Hexagonal ScTiB4 from first principles

ScTiB4 was derived from ScVB4 (P6/mmm; itself a constructed crystal) by replacing V by Ti.

r2SCAN: meta-GGA DFT (our DFT code), gave the structure
PBEsol: plane-wave DFT (our DFT code), relaxed for itself

Computing times, on virtual CPUs of a shared Intel Xeon server
Method | k-points | One run
r2SCAN (our DFT code) | 15×15×6 | 37 s on 1 CPU
PBEsol (our DFT code) | 15×15×6 | 27 s on 1 CPU
OFR2 (VASP) | 15×15×6 | not given
r2SCAN+SOC (our DFT code) | 15×15×6 | 1.8 min on 1 CPU
HSE06 (our DFT code) | 12×12×5 | 46 s on 4 CPUs
RPA@r2SCAN (VASP) | n/a | not given
PBEsol+DMFT (w2dynamics) | 24×24×10 | not given
One run is the wall time to compute the 6-atom cell from scratch, at fixed geometry with those k-points, plus any analysis of its bands, orbitals and charges, which differs between methods. The RPA's time for a cell covers about twenty starts of its program, on the primitive cell and several k-meshes, which count as one run. DMFT's k-points and times are for primitive cells, which can have fewer atoms, and one run covers its bands and all the iterations of its loop.

The plasma energy is the unscreened one, from the bands' slopes on the Fermi surface, which was sampled on a fine grid of its own, and not on the k-mesh. It is not the plasmon's energy, which is shifted by transitions between bands. Among metals that have been measured, Drude fits to optical data mostly come within 10% of such values for simple and noble metals. They are up to about 40% lower for transition metals and their compounds, and lower still for strongly correlated ones. The mean over directions is a root mean square. The resistivity is only the part that phonons cause in a perfect, ordered crystal, by the Boltzmann equation with harmonic phonons and no thermal expansion. ABINIT's is scaled to our DFT code's PBEsol plasma energy. In tests, half of 74 compounds measured 1.1 to 2 times r2SCAN's value, or 1.2 to 2.1 times PBEsol's, in part from their defects. A quarter measured more, carbides often several times as much, and a few about a third less than was computed. The mean over directions is the inverse of the mean conductivity, and is near a polycrystal's value.

The crystal is hexagonal (P6/mmm). Its primitive cell in JSON:
{"lattice_angstrom": [[3.0728, 0.0, 0.0], [-1.5364, 2.6611, 0.0], [0.0, 0.0, 6.7801]], "species": ["B", "B", "B", "B", "Sc", "Ti"], "fractional": [[0.3333, 0.6667, 0.264], [0.6667, 0.3333, 0.736], [0.6667, 0.3333, 0.264], [0.3333, 0.6667, 0.736], [0.0, 0.0, 0.0], [0.0, 0.0, 0.5]]}

Property | Method and value
Formation energy (eV/atom) | r2SCAN gives −1.017, PBEsol gives −1.014
Volume per atom (Å³) | r2SCAN gives 9.24, PBEsol gives 9.06
Resistivity from phonons at 300 K (mean over directions), in μΩ cm | r2SCAN gives 7.13, PBEsol gives 6.49
Drude plasma energy (mean over directions), in eV | r2SCAN gives 5.34, PBEsol gives 5.28

It has no band gap in r2SCAN, and the states at the Fermi level are mainly Ti d, Sc d and B p. It has none in HSE06 either. In ABINIT, PBEsol gives a resistivity from phonons at 300 K (mean over directions) of 7.08 μΩ cm (while in our DFT code it gives 6.49 μΩ cm). Dynamical mean-field theory (PBEsol+DMFT in w2dynamics; U = 3.7 eV and J = 0.57 eV on Ti d) describes the paramagnet at 600 K. Such results depend on U and J. The paramagnet is a Fermi liquid. It has a mass enhancement of 1.0 and no large unscreened d moment.

At 0 K, r2SCAN finds no imaginary vibration in a supercell of 300 atoms. The RPA's numerical error is about 5 meV per atom in a crystal with a clear gap and 15 in one without, or at times three times that, so it doesn't resolve smaller differences. In RPA@r2SCAN (VASP), at the r2SCAN geometry, this crystal's formation energy from the elements is −0.955 eV/atom.